Relaxed crystal structures

Hg3CdS4 (P3121), relaxed in r2SCAN:
{"group": "P3_121", "cell": {"a": 8.259, "c": 9.562}, "sites": [["Cd", "3a", 0.3321, 0, "1/3"], ["Hg", "3a", 0.8468, 0, "1/3"], ["Hg", "6c", 0.3561, 0.5032, 0.3336], ["S", "3b", 0.2495, 0, "5/6"], ["S", "3b", 0.7502, 0, "5/6"], ["S", "6c", 0.2557, 0.5, 0.8375]]}

Hg4CdS5 (P3221), relaxed in r2SCAN:
{"group": "P3_221", "cell": {"a": 4.187, "c": 48.375}, "sites": [["Cd", "3a", 0.6822, 0, "2/3"], ["Hg", "6c", 0.3688, 0.362, 0.601], ["Hg", "6c", 0.1219, 0.8605, 0.5336], ["S", "6c", 0.1058, 0.552, 0.6362], ["S", "6c", 0.601, 0.1221, 0.5671], ["S", "3b", 0.3562, 0, "1/6"]]}

Hg4CdS5 (C2), relaxed in r2SCAN:
{"group": "C2", "cell": {"a": 7.058, "b": 4.339, "c": 16.376, "beta": 96.63}, "sites": [["Cd", "2a", 0, 0, 0], ["Hg", "4c", 0.2359, 0.5018, 0.1951], ["Hg", "4c", 0.0742, 0.4947, 0.3981], ["S", "4c", 0.3029, 0.1526, 0.0912], ["S", "4c", 0.1459, 0.8478, 0.2958], ["S", "2b", 0, 0.1418, 0.5]]}

Hg4CdS5 (C2), relaxed in r2SCAN:
{"group": "C2", "cell": {"a": 6.105, "b": 5.552, "c": 15.703, "beta": 84.1}, "sites": [["Cd", "2b", 0, 0.385, 0.5], ["Hg", "4c", 0.0834, 0.8689, 0.3065], ["Hg", "4c", -0.0729, 0.4055, 0.1086], ["S", "4c", 0.2854, 0.6206, 0.4051], ["S", "4c", -0.2045, 0.6913, 0.2131], ["S", "2a", 0, 0.1153, 0]]}

Hg4CdSeS4 (C2), relaxed in r2SCAN:
{"group": "C2", "cell": {"a": 7.106, "b": 4.385, "c": 32.361, "beta": 92.88}, "sites": [["Cd", "2a", 0, 0.682, 0], ["Cd", "2b", 0, 0.1626, 0.5], ["Hg", "4c", 0.2015, 0.1889, 0.0973], ["Hg", "4c", 0.4808, 0.694, 0.1982], ["Hg", "4c", 0.1586, 0.7797, 0.3025], ["Hg", "4c", 0.3167, 0.1659, 0.4024], ["S", "4c", 0.2871, 0.8417, 0.0456], ["S", "4c", 0.0999, 0.5338, 0.148], ["S", "4c", 0.4236, 0.8305, 0.3513], ["S", "4c", 0.2134, 0.4972, 0.4543], ["Se", "4c", 0.3839, 0.3173, 0.2508]]}
